Relaxed crystal structures

PdSe2Br6 (P-1), relaxed in optB86b-vdW:
{"group": "P-1", "cell": {"a": 4.51, "b": 7.128, "c": 8.958, "alpha": 105.98, "beta": 97.56, "gamma": 93.93}, "sites": [["Pd", "1a", 0, 0, 0], ["Se", "2i", 0.3441, 0.2321, 0.2109], ["Br", "2i", 0.0816, 0.5151, 0.2121], ["Br", "2i", 0.2541, 0.1926, 0.4554], ["Br", "2i", 0.3258, 0.1419, 0.8491]]}

Cs2PdBr4 (P4/mmm), relaxed in optB86b-vdW:
{"group": "P4/mmm", "cell": {"a": 7.653, "c": 4.843}, "sites": [["Pd", "1a", 0, 0, 0], ["Cs", "2e", 0, 0.5, 0.5], ["Br", "4j", 0.2283, 0.2283, 0]]}

Cs2PdBr6 (Fm-3m), relaxed in optB86b-vdW:
{"group": "Fm-3m", "cell": {"a": 10.566}, "sites": [["Pd", "4a", 0, 0, 0], ["Cs", "8c", 0.25, 0.25, 0.25], ["Br", "24e", 0.2372, 0, 0]]}

CsPdBr3 (Pm-3m), relaxed in optB86b-vdW:
{"group": "Pm-3m", "cell": {"a": 5.245}, "sites": [["Cs", "1a", 0, 0, 0], ["Pd", "1b", 0.5, 0.5, 0.5], ["Br", "3c", 0, 0.5, 0.5]]}

K2PdBr4 (P4/mmm), relaxed in optB86b-vdW:
{"group": "P4/mmm", "cell": {"a": 7.36, "c": 4.236}, "sites": [["Pd", "1a", 0, 0, 0], ["K", "2e", 0, 0.5, 0.5], ["Br", "4j", 0.237, 0.237, 0]]}

Ca3PdBr4 (P-3m1), relaxed in optB86b-vdW:
{"group": "P-3m1", "cell": {"a": 4.156, "c": 16.103}, "sites": [["Pd", "1a", 0, 0, 0], ["Ca", "2d", "1/3", "2/3", 0.1077], ["Ca", "1b", 0, 0, 0.5], ["Br", "2d", "1/3", "2/3", 0.7936], ["Br", "2d", "1/3", "2/3", 0.4008]]}

Y4PdBr5 (C2/m), relaxed in optB86b-vdW:
{"group": "C2/m", "cell": {"a": 18.196, "b": 3.916, "c": 8.413, "beta": 103.98}, "sites": [["Pd", "2a", 0, 0, 0], ["Y", "4i", 0.5048, 0, 0.2269], ["Y", "4i", 0.1544, 0, 0.0827], ["Br", "2c", 0, 0, 0.5], ["Br", "4i", 0.6734, 0, 0.345], ["Br", "4i", 0.6749, 0, 0.8308]]}
